Relaxed crystal structures

AgAuGa2Te4 (I-4), relaxed in r2SCAN+rVV10:
{"group": "I-4", "cell": {"a": 6.271, "c": 12.132}, "sites": [["Ag", "2a", 0, 0, 0], ["Au", "2c", 0, 0.5, 0.25], ["Ga", "2b", 0, 0, 0.5], ["Ga", "2d", 0, 0.5, 0.75], ["Te", "8g", 0.2642, 0.2521, 0.1259]]}

CsGaBi2Sb2 (Pnma), relaxed in r2SCAN+rVV10:
{"group": "Pnma", "cell": {"a": 10.814, "b": 4.322, "c": 18.716}, "sites": [["Cs", "4c", 0.6792, 0.75, 0.0643], ["Ga", "4c", 0.1813, 0.25, 0.1286], ["Sb", "4c", 0.3237, 0.75, 0.1072], ["Bi", "4c", 0.4149, 0.75, 0.2544], ["Bi", "4c", 0.6045, 0.25, 0.2321], ["Sb", "4c", 0.9749, 0.25, 0.049]]}

CsGaSb3As (Pnma), relaxed in r2SCAN+rVV10:
{"group": "Pnma", "cell": {"a": 10.53, "b": 4.109, "c": 18.15}, "sites": [["Cs", "4c", 0.667, 0.75, 0.0571], ["Ga", "4c", 0.1818, 0.25, 0.1353], ["As", "4c", 0.3155, 0.75, 0.1155], ["Sb", "4c", 0.4083, 0.75, 0.2512], ["Sb", "4c", 0.5909, 0.25, 0.2275], ["Sb", "4c", 0.9723, 0.25, 0.0516]]}

KGaBiSb2As (Pnma), relaxed in r2SCAN+rVV10:
{"group": "Pnma", "cell": {"a": 10.196, "b": 4.127, "c": 17.468}, "sites": [["K", "4c", 0.6703, 0.75, 0.0558], ["Ga", "4c", 0.1993, 0.25, 0.1311], ["As", "4c", 0.3334, 0.75, 0.1021], ["Bi", "4c", 0.4335, 0.75, 0.2477], ["Sb", "4c", 0.6311, 0.25, 0.2208], ["Sb", "4c", 0.9709, 0.25, 0.0536]]}

KGaSb3As (Pnma), relaxed in r2SCAN+rVV10:
{"group": "Pnma", "cell": {"a": 10.132, "b": 4.088, "c": 17.445}, "sites": [["K", "4c", 0.6715, 0.75, 0.0557], ["Ga", "4c", 0.1952, 0.25, 0.1325], ["As", "4c", 0.3321, 0.75, 0.1048], ["Sb", "4c", 0.4321, 0.75, 0.245], ["Sb", "4c", 0.623, 0.25, 0.2201], ["Sb", "4c", 0.9684, 0.25, 0.0535]]}

CsNaGa2Sb8 (Pmn21), relaxed in r2SCAN+rVV10:
{"group": "Pmn2_1", "cell": {"a": 4.21, "b": 10.463, "c": 17.999}, "sites": [["Na", "2a", 0, 0.582, 0.565], ["Cs", "2a", 0, 0.0642, 0.9311], ["Ga", "2a", 0, 0.9307, 0.1259], ["Ga", "2a", 0, 0.4385, 0.3654], ["Sb", "2a", 0, 0.9161, 0.6038], ["Sb", "2a", 0, 0.4186, 0.8985], ["Sb", "2a", 0, 0.8156, 0.75], ["Sb", "2a", 0, 0.3228, 0.7502], ["Sb", "2a", 0, 0.3654, 0.2221], ["Sb", "2a", 0, 0.8601, 0.2664], ["Sb", "2a", 0, 0.7085, 0.0498], ["Sb", "2a", 0, 0.2288, 0.4484]]}

KNaGa2BiSb7 (Pmn21), relaxed in r2SCAN:
{"group": "Pmn2_1", "cell": {"a": 4.239, "b": 10.446, "c": 17.688}, "sites": [["Na", "2a", 0, 0.5735, 0.564], ["K", "2a", 0, 0.0759, 0.938], ["Ga", "2a", 0, 0.9374, 0.131], ["Ga", "2a", 0, 0.4427, 0.3683], ["Sb", "2a", 0, 0.9135, 0.6009], ["Sb", "2a", 0, 0.4155, 0.9055], ["Sb", "2a", 0, 0.8014, 0.7469], ["Sb", "2a", 0, 0.3076, 0.7575], ["Sb", "2a", 0, 0.3802, 0.2203], ["Sb", "2a", 0, 0.8752, 0.2773], ["Sb", "2a", 0, 0.7156, 0.0535], ["Bi", "2a", 0, 0.214, 0.446]]}

CsNaGa2Sb7As (Pmn21), relaxed in r2SCAN+rVV10:
{"group": "Pmn2_1", "cell": {"a": 4.155, "b": 10.222, "c": 18.011}, "sites": [["Na", "2a", 0, 0.5777, 0.565], ["Cs", "2a", 0, 0.0697, 0.9356], ["Ga", "2a", 0, 0.9294, 0.1294], ["Ga", "2a", 0, 0.453, 0.3686], ["Sb", "2a", 0, 0.9118, 0.6086], ["As", "2a", 0, 0.4161, 0.8955], ["Sb", "2a", 0, 0.812, 0.7555], ["Sb", "2a", 0, 0.3291, 0.7568], ["Sb", "2a", 0, 0.3734, 0.225], ["Sb", "2a", 0, 0.8603, 0.2703], ["Sb", "2a", 0, 0.7029, 0.053], ["Sb", "2a", 0, 0.2357, 0.4501]]}

CsNa3Ga4Sb16 (Pm), relaxed in r2SCAN+rVV10:
{"group": "Pm", "cell": {"a": 10.304, "b": 4.199, "c": 17.526, "beta": 88.82}, "sites": [["Na", "1a", 0.5845, 0, 0.564], ["Na", "1b", 0.4241, 0.5, 0.0655], ["Na", "1a", 0.082, 0, 0.9389], ["Cs", "1b", 0.9406, 0.5, 0.4331], ["Ga", "1a", 0.9396, 0, 0.1185], ["Ga", "1b", 0.0649, 0.5, 0.6402], ["Ga", "1a", 0.4395, 0, 0.3679], ["Ga", "1b", 0.5567, 0.5, 0.8731], ["Sb", "1a", 0.916, 0, 0.6088], ["Sb", "1b", 0.0924, 0.5, 0.0883], ["Sb", "1a", 0.4111, 0, 0.913], ["Sb", "1b", 0.5853, 0.5, 0.3993], ["Sb", "1a", 0.7975, 0, 0.7552], ["Sb", "1b", 0.1861, 0.5, 0.2403], ["Sb", "1a", 0.3074, 0, 0.7643], ["Sb", "1b", 0.6888, 0.5, 0.2472], ["Sb", "1a", 0.3738, 0, 0.2204], ["Sb", "1b", 0.616, 0.5, 0.7229], ["Sb", "1a", 0.874, 0, 0.2649], ["Sb", "1b", 0.1208, 0.5, 0.7882], ["Sb", "1a", 0.7147, 0, 0.046], ["Sb", "1b", 0.2958, 0.5, 0.5632], ["Sb", "1a", 0.2314, 0, 0.4597], ["Sb", "1b", 0.7866, 0.5, 0.9423]]}

CsNa3Ga4Sb16 (P21/m), relaxed in r2SCAN+rVV10:
{"group": "P2_1/m", "cell": {"a": 10.364, "b": 4.196, "c": 34.784, "beta": 91.23}, "sites": [["Cs", "2e", 0.6725, 0.75, 0.034], ["Ga", "2e", 0.1733, 0.25, 0.0732], ["Sb", "2e", 0.3198, 0.75, 0.0595], ["Sb", "2e", 0.428, 0.75, 0.1349], ["Sb", "2e", 0.6099, 0.25, 0.1222], ["Sb", "2e", 0.967, 0.25, 0.0258], ["Na", "2e", 0.1565, 0.75, 0.2243], ["Ga", "2e", 0.6738, 0.25, 0.1964], ["Sb", "2e", 0.8246, 0.75, 0.2125], ["Sb", "2e", 0.9172, 0.75, 0.1361], ["Sb", "2e", 0.1031, 0.25, 0.1466], ["Sb", "2e", 0.4493, 0.25, 0.2327], ["Na", "2e", 0.8197, 0.25, 0.2869], ["Ga", "2e", 0.2946, 0.75, 0.3202], ["Sb", "2e", 0.1489, 0.25, 0.3004], ["Sb", "2e", 0.0394, 0.25, 0.3747], ["Sb", "2e", 0.8537, 0.75, 0.3618], ["Sb", "2e", 0.5221, 0.75, 0.2849], ["Na", "2e", 0.3295, 0.25, 0.4705], ["Ga", "2e", 0.8038, 0.75, 0.4371], ["Sb", "2e", 0.6594, 0.25, 0.4559], ["Sb", "2e", 0.5366, 0.25, 0.3822], ["Sb", "2e", 0.3531, 0.75, 0.3956], ["Sb", "2e", 0.0336, 0.75, 0.4739]]}

CsNa3Ga4Sb16 (Pm), relaxed in r2SCAN+rVV10:
{"group": "Pm", "cell": {"a": 18.026, "b": 4.264, "c": 9.871, "beta": 88.36}, "sites": [["Cs", "1a", 0.4308, 0, 0.3224], ["Na", "1a", 0.9308, 0, 0.302], ["Na", "1b", 0.0753, 0.5, 0.6962], ["Na", "1b", 0.5848, 0.5, 0.6805], ["Ga", "1a", 0.1192, 0, 0.1957], ["Ga", "1a", 0.6331, 0, 0.1683], ["Ga", "1b", 0.3597, 0.5, 0.8272], ["Ga", "1b", 0.8747, 0.5, 0.7985], ["Sb", "1b", 0.0887, 0.5, 0.3554], ["Sb", "1b", 0.6102, 0.5, 0.3314], ["Sb", "1a", 0.387, 0, 0.6764], ["Sb", "1a", 0.9061, 0, 0.6404], ["Sb", "1b", 0.2421, 0.5, 0.4086], ["Sb", "1b", 0.7633, 0.5, 0.3844], ["Sb", "1a", 0.2358, 0, 0.6053], ["Sb", "1a", 0.7532, 0, 0.581], ["Sb", "1a", 0.0465, 0, 0.963], ["Sb", "1a", 0.5523, 0, 0.9434], ["Sb", "1b", 0.4549, 0.5, 0.0249], ["Sb", "1b", 0.9457, 0.5, 0.0329], ["Sb", "1a", 0.2603, 0, 0.1045], ["Sb", "1a", 0.7722, 0, 0.0674], ["Sb", "1b", 0.2214, 0.5, 0.9267], ["Sb", "1b", 0.7325, 0.5, 0.8883]]}
